Relaxed surfaces of TiFe14Si (Cmmm)

Miller indices refer to the conventional cell with roughly a = 5.8 Å, b = 8.1 Å, c = 8.1 Å. A slab's termination, or an adsorbate's site, needn't be the most stable one. Unless it was free, the lattice is the bulk crystal's, which may come from another functional.

A (001) slab (28 Fe, 2 Si and 2 Ti atoms, net moment 69.2 μB), relaxed in r2SCAN with the first 16 atoms held:
32
Lattice="4.9724 0 0 -1.6154 4.7027 0 0 0 28.8816" pbc="T T F"
Fe 0 0 11.4
Fe 2.486 0 11.4
Fe -0.808 2.351 11.4
Fe 1.679 2.351 11.4
Fe 0.843 1.181 13.385
Fe 3.309 1.187 13.432
Fe 0.048 3.516 13.432
Fe 2.514 3.521 13.385
Ti 0 0 15.449
Fe 2.486 0 15.449
Fe -0.808 2.351 15.449
Si 1.679 2.351 15.449
Fe 0.843 1.181 17.513
Fe 3.309 1.187 17.466
Fe 0.048 3.516 17.466
Fe 2.514 3.521 17.513
Ti 0 0 7.232
Si 1.679 2.351 7.37
Fe 2.486 0 7.458
Fe -0.808 2.351 7.458
Fe 0.825 1.156 9.395
Fe 3.3 1.194 9.385
Fe 0.057 3.509 9.385
Fe 2.532 3.547 9.395
Fe 0 0 19.509
Fe 2.486 0 19.497
Fe -0.808 2.351 19.497
Fe 1.679 2.351 19.523
Fe 0.822 1.151 21.496
Fe 3.315 1.183 21.485
Fe 0.042 3.519 21.485
Fe 2.535 3.552 21.496

A (111) slab (42 Fe, 3 Si and 3 Ti atoms, net moment 104.8 μB), relaxed in r2SCAN with the first 16 atoms held:
48
Lattice="4.9724 0 0 1.6154 9.3655 0 0 0 24.9066" pbc="T T F"
Fe 3.309 1.148 11.447
Fe 2.486 3.502 11.441
Fe 4.972 3.502 11.441
Fe 4.129 5.812 11.417
Fe 1.663 5.856 11.436
Si 3.294 8.185 11.441
Fe 5.78 8.185 11.441
Fe 0.843 1.192 11.466
Fe 2.514 0.017 13.49
Fe 1.679 2.321 13.475
Fe 4.165 2.321 13.475
Fe 0.843 4.626 13.46
Fe 3.309 4.664 13.489
Fe 2.486 7.004 13.475
Ti 4.972 7.004 13.475
Fe 1.663 9.344 13.461
Fe 5.812 8.173 7.339
Fe 0.888 1.218 7.361
Si 3.369 1.188 7.403
Fe 2.376 3.494 7.409
Fe 4.879 3.476 7.41
Fe 1.636 5.857 7.416
Fe 4.126 5.861 7.405
Fe 3.334 8.209 7.409
Ti 0.022 0.001 9.389
Fe 2.51 0.001 9.415
Fe 1.657 2.334 9.406
Fe 4.125 2.372 9.438
Fe 3.285 4.671 9.402
Fe 5.772 4.675 9.403
Fe 2.479 6.987 9.397
Fe 4.945 7.024 9.418
Fe 0.867 1.144 15.495
Fe 3.354 1.149 15.501
Fe 2.523 3.483 15.522
Fe 5.017 3.504 15.495
Si 1.664 5.819 15.487
Fe 3.321 8.153 15.502
Fe 5.834 8.197 15.533
Fe 4.138 5.798 15.56
Fe 1.673 2.282 17.498
Fe 4.184 2.28 17.465
Fe 0.834 4.597 17.475
Fe 5.066 6.972 17.461
Fe 2.562 7.06 17.493
Fe 1.683 9.344 17.54
Fe 4.162 9.308 17.496
Ti 3.31 4.655 17.71

A (010) slab (42 Fe, 3 Si and 3 Ti atoms, net moment 106.2 μB), relaxed in r2SCAN with the first 16 atoms held:
48
Lattice="5.778 0 0 0 8.0992 0 0 0 24.8373" pbc="T T F"
Fe 1.444 0 11.417
Fe 4.333 0 11.417
Fe 0 2.017 11.436
Fe 2.889 2.017 11.397
Fe 1.444 4.05 11.417
Fe 4.333 4.05 11.417
Fe 0 6.082 11.436
Fe 2.889 6.082 11.397
Si 0 0 13.44
Ti 2.889 0 13.44
Fe 1.438 2.064 13.44
Fe 4.34 2.064 13.44
Fe 0 4.05 13.44
Fe 2.889 4.05 13.44
Fe 1.438 6.035 13.44
Fe 4.34 6.035 13.44
Fe 1.46 0 7.262
Fe 4.318 0 7.262
Fe 0 2.053 7.378
Fe 1.468 4.05 7.414
Fe 4.31 4.05 7.414
Fe 0 6.046 7.378
Fe 2.889 2.011 7.457
Fe 2.889 6.088 7.457
Ti 0 0 9.34
Si 2.889 0 9.381
Fe 1.453 2.054 9.397
Fe 4.325 2.054 9.397
Fe 0 4.05 9.396
Fe 2.889 4.05 9.413
Fe 1.453 6.045 9.397
Fe 4.325 6.045 9.397
Fe 1.41 0 15.525
Fe 4.368 0 15.525
Fe 0 2.018 15.451
Fe 2.889 2.016 15.46
Fe 1.437 4.05 15.462
Fe 4.341 4.05 15.462
Fe 0 6.082 15.451
Fe 2.889 6.083 15.46
Fe 1.493 2.062 17.418
Fe 4.284 2.062 17.418
Fe 2.889 4.05 17.447
Fe 1.493 6.037 17.418
Fe 4.284 6.037 17.418
Fe 0 4.05 17.489
Si 2.889 0 17.562
Ti 0 0 17.682

A (110) slab (42 Fe, 3 Si and 3 Ti atoms, net moment 106.3 μB), relaxed in r2SCAN with the first 16 atoms held:
48
Lattice="4.9724 0 0 0 8.0992 0 0 0 27.6439" pbc="T T F"
Si 1.679 0 12.053
Fe 4.165 0 12.053
Fe 1.679 4.05 12.053
Fe 4.165 4.05 12.053
Fe 0.048 2.017 13.217
Fe 2.514 2.064 13.223
Fe 2.514 6.035 13.223
Fe 0.048 6.082 13.217
Fe 0.871 0 14.404
Ti 3.357 0 14.404
Fe 0.871 4.05 14.404
Fe 3.357 4.05 14.404
Fe 1.694 2.017 15.591
Fe 4.2 2.064 15.585
Fe 4.2 6.035 15.585
Fe 1.694 6.082 15.591
Fe 0.663 0 7.305
Fe 0.681 4.05 7.426
Fe 3.146 4.05 7.389
Si 3.167 0 7.534
Fe 4.189 2.065 8.423
Fe 4.189 6.034 8.423
Fe 1.717 1.999 8.46
Fe 1.717 6.1 8.46
Ti 0.006 0 9.688
Fe 2.479 4.05 9.69
Fe 4.967 4.05 9.699
Fe 2.476 0 9.767
Fe 3.314 2.021 10.885
Fe 0.842 2.063 10.885
Fe 0.842 6.036 10.885
Fe 3.314 6.078 10.885
Fe 0.079 4.05 16.737
Fe 2.568 4.05 16.729
Si 0.036 0 16.775
Fe 2.528 0 16.805
Fe 0.92 2.042 17.916
Fe 3.423 1.999 17.923
Fe 0.92 6.058 17.916
Fe 3.423 6.1 17.923
Fe 1.725 4.05 19.073
Fe 4.21 4.05 19.082
Fe 4.206 0 19.213
Ti 1.729 0 19.251
Fe 0.276 2.114 20.205
Fe 2.781 2.205 20.243
Fe 2.781 5.894 20.243
Fe 0.276 5.985 20.205

A (021) slab (42 Fe, 3 Si and 3 Ti atoms, net moment 108.1 μB), relaxed in r2SCAN with the first 16 atoms held:
48
Lattice="5.778 0 0 -2.889 9.054 0 0 0 24.6697" pbc="T T F"
Fe 1.451 1.846 11.002
Fe 4.327 1.846 11.002
Fe 2.889 6.337 11.005
Fe 0 6.354 10.97
Fe 0 3.623 11.889
Fe 2.889 3.623 11.889
Fe -1.444 8.15 11.889
Fe 1.444 8.15 11.889
Fe 0 0.891 12.808
Fe 2.889 0.908 12.773
Fe -1.451 5.399 12.777
Fe 1.451 5.399 12.777
Fe 1.444 2.718 13.699
Fe 4.333 2.718 13.699
Ti 0 7.245 13.699
Si 2.889 7.245 13.699
Fe 2.889 8.076 7.445
Fe 1.467 3.551 7.458
Fe 4.311 3.551 7.458
Fe 0 8.089 7.454
Fe 1.464 0.936 8.156
Fe 4.313 0.936 8.156
Fe 0 5.416 8.222
Fe 2.889 5.429 8.236
Fe 0 2.733 9.149
Fe 2.889 2.679 9.188
Fe -1.425 7.217 9.155
Fe 1.425 7.217 9.155
Ti 0 0.023 10.051
Si 2.889 0.022 10.082
Fe -1.444 4.539 10.072
Fe 1.444 4.539 10.072
Fe 1.442 0.043 14.609
Fe 4.336 0.043 14.609
Fe 0 4.521 14.627
Fe 2.889 4.544 14.602
Fe 0 1.841 15.509
Fe 2.889 1.838 15.512
Fe -1.493 6.346 15.545
Fe 1.493 6.346 15.545
Fe 2.889 8.228 16.347
Fe 1.459 3.595 16.454
Fe 4.319 3.595 16.454
Fe 0 8.093 16.489
Si 0 5.411 17.142
Fe 1.458 0.964 17.205
Fe 4.32 0.964 17.205
Ti 2.889 5.617 17.369
